Relaxed structures: CoAl with Fe on 3 of 10 Co sites

The cell and atoms relaxed within their starting symmetry. The learned potential PET-MAD chose the sites of any additives.

The crystal (Al10Co7Fe3), relaxed in r2SCAN:
{"group": "P-1", "cell": {"a": 6.321, "b": 6.321, "c": 6.324, "alpha": 90.03, "beta": 101.54, "gamma": 113.56}, "sites": [["Al", "2i", 0.247, 0.401, 0.4506], ["Al", "2i", 0.2481, 0.7975, 0.6498], ["Al", "2i", 0.2488, 0.6008, 0.0491], ["Al", "2i", 0.2495, 0.1996, 0.85], ["Al", "2i", 0.2496, 0.9983, 0.2491], ["Co", "1b", 0, 0, 0.5], ["Co", "2i", 0.0019, 0.1992, 0.1013], ["Co", "2i", 0.4976, 0.1997, 0.5986], ["Co", "2i", 0.498, 0.4003, 0.2006], ["Fe", "1d", 0.5, 0, 0], ["Fe", "2i", 0.0001, 0.6016, 0.2982]]}
